Relaxed structures: monolayer SnSe on Au(111)

The learned potential PET-MAD placed the sheet on the contact. DFT then relaxed the sheet and the contact's outer planes.

The sheet on a slab of the contact (Au64Se12Sn12), relaxed in r2SCAN+rVV10:
88
Lattice="4.1631 9.0005 0 -8.3263 9.0005 0 0 0 27.3553" pbc="T T F"
Au 0 0 7.126
Au -0.26 2.813 7.126
Au -2.862 3.938 7.126
Au 2.082 4.5 7.126
Au -0.52 5.625 7.126
Au -3.122 6.75 7.126
Au 1.821 7.313 7.126
Au -5.724 7.875 7.126
Au -0.781 8.438 7.126
Au -3.383 9.563 7.126
Au 1.561 10.126 7.126
Au -5.984 10.688 7.126
Au -1.041 11.251 7.126
Au -3.643 12.376 7.126
Au -1.301 14.063 7.126
Au -3.903 15.188 7.126
Au -0.954 1.313 9.585
Au 1.388 3 9.585
Au -1.214 4.125 9.585
Au -3.816 5.25 9.585
Au 1.127 5.813 9.585
Au -1.474 6.938 9.585
Au 3.469 7.5 9.585
Au -4.076 8.063 9.585
Au 0.867 8.626 9.585
Au -6.678 9.188 9.585
Au -1.735 9.751 9.585
Au -4.337 10.876 9.585
Au 0.607 11.438 9.585
Au -1.995 12.563 9.585
Au -4.597 13.688 9.585
Au -2.255 15.376 9.585
Au 0.694 1.5 11.999
Au -1.908 2.625 11.999
Au 0.434 4.313 11.999
Au -2.168 5.438 11.999
Au 2.775 6 11.999
Au -4.77 6.563 11.999
Au 0.174 7.125 11.999
Au -2.428 8.251 11.999
Au 2.515 8.813 11.999
Au -5.03 9.376 11.999
Au -0.087 9.938 11.999
Au -2.689 11.063 11.999
Au -5.291 12.188 11.999
Au -0.347 12.751 11.999
Au -2.949 13.876 11.999
Au -3.209 16.688 11.999
Au -0.286 2.832 14.429
Au -2.895 3.943 14.423
Au -3.1 6.758 14.443
Au 1.81 7.307 14.433
Au 1.537 10.151 14.445
Au -6.029 10.705 14.447
Au -1.09 11.255 14.426
Au -6.234 13.519 14.436
Au -3.885 15.204 14.433
Au -0.521 5.618 14.498
Au -5.718 7.88 14.456
Au -0.785 8.449 14.473
Au 4.137 9.006 14.506
Au -3.421 9.579 14.485
Au -3.671 12.392 14.466
Au -1.296 14.07 14.512
Sn -0.42 4.011 17.137
Sn -4.585 8.545 17.166
Sn -0.463 8.533 17.249
Sn -4.557 13.046 17.191
Sn -0.448 13.063 17.184
Sn 3.784 8.581 17.258
Se -2.539 6.67 17.53
Se 1.684 6.749 17.498
Se -6.632 11.188 17.527
Se 1.641 11.182 17.513
Se -2.48 11.19 17.603
Se -2.517 15.7 17.606
Se -0.415 4.492 19.877
Se -4.578 8.992 19.929
Se -4.586 13.495 19.945
Se -0.429 13.484 19.943
Se -0.419 8.987 19.977
Se 3.747 9.017 19.977
Sn -2.518 6.308 20.234
Sn 1.661 6.329 20.206
Sn -6.638 10.845 20.24
Sn 1.653 10.852 20.228
Sn -2.505 10.82 20.296
Sn -2.504 15.323 20.294

The sheet on a slab of the contact (Au80Se12Sn12), relaxed in r2SCAN+rVV10:
104
Lattice="4.1631 9.0005 0 -8.3263 9.0005 0 0 0 29.8331" pbc="T T F"
Au 0.694 1.5 7.149
Au -1.908 2.625 7.149
Au 0.434 4.313 7.149
Au -2.168 5.438 7.149
Au 2.775 6 7.149
Au -4.77 6.563 7.149
Au 0.174 7.125 7.149
Au -2.428 8.251 7.149
Au 2.515 8.813 7.149
Au -5.03 9.376 7.149
Au -0.087 9.938 7.149
Au -2.689 11.063 7.149
Au -5.291 12.188 7.149
Au -0.347 12.751 7.149
Au -2.949 13.876 7.149
Au -3.209 16.688 7.149
Au 0 0 9.614
Au -0.26 2.813 9.614
Au -2.862 3.938 9.614
Au 2.082 4.5 9.614
Au -0.52 5.625 9.614
Au -3.122 6.75 9.614
Au 1.821 7.313 9.614
Au -5.724 7.875 9.614
Au -0.781 8.438 9.614
Au -3.383 9.563 9.614
Au 1.561 10.126 9.614
Au -5.984 10.688 9.614
Au -1.041 11.251 9.614
Au -3.643 12.376 9.614
Au -1.301 14.063 9.614
Au -3.903 15.188 9.614
Au -0.954 1.313 12.032
Au 1.388 3 12.032
Au -1.214 4.125 12.032
Au -3.816 5.25 12.032
Au 1.127 5.813 12.032
Au -1.474 6.938 12.032
Au 3.469 7.5 12.032
Au -4.076 8.063 12.032
Au 0.867 8.626 12.032
Au -6.678 9.188 12.032
Au -1.735 9.751 12.032
Au -4.337 10.876 12.032
Au 0.607 11.438 12.032
Au -1.995 12.563 12.032
Au -4.597 13.688 12.032
Au -2.255 15.376 12.032
Au 0.694 1.5 14.452
Au -1.908 2.625 14.452
Au 0.434 4.313 14.452
Au -2.168 5.438 14.452
Au 2.775 6 14.452
Au -4.77 6.563 14.452
Au 0.174 7.125 14.452
Au -2.428 8.251 14.452
Au 2.515 8.813 14.452
Au -5.03 9.376 14.452
Au -0.087 9.938 14.452
Au -2.689 11.063 14.452
Au -5.291 12.188 14.452
Au -0.347 12.751 14.452
Au -2.949 13.876 14.452
Au -3.209 16.688 14.452
Au -0.279 2.838 16.889
Au -2.89 3.95 16.881
Au -3.098 6.765 16.903
Au 1.815 7.314 16.89
Au -5.714 7.888 16.915
Au -0.783 8.456 16.931
Au -3.415 9.584 16.941
Au 1.542 10.155 16.905
Au -6.022 10.71 16.907
Au -1.082 11.262 16.889
Au -3.664 12.399 16.923
Au -6.23 13.524 16.895
Au -3.88 15.211 16.895
Au -0.519 5.624 16.956
Au 4.142 9.013 16.964
Au -1.294 14.077 16.97
Sn -0.423 4.004 19.597
Sn -4.593 8.547 19.63
Sn -4.567 13.032 19.642
Sn -0.446 13.056 19.635
Sn -0.469 8.526 19.704
Sn 3.78 8.582 19.715
Se 1.68 6.742 19.946
Se -2.545 6.664 19.986
Se -6.638 11.173 19.992
Se 1.639 11.172 19.97
Se -2.485 11.181 20.055
Se -2.525 15.695 20.058
Se -0.42 4.485 22.334
Se -4.581 8.983 22.399
Se -0.424 8.98 22.432
Se 3.743 9.007 22.441
Se -4.59 13.487 22.395
Se -0.435 13.479 22.395
Sn -2.523 6.301 22.691
Sn 1.659 6.321 22.657
Sn -6.64 10.834 22.707
Sn 1.651 10.842 22.687
Sn -2.508 15.316 22.746
Sn -2.508 10.814 22.751
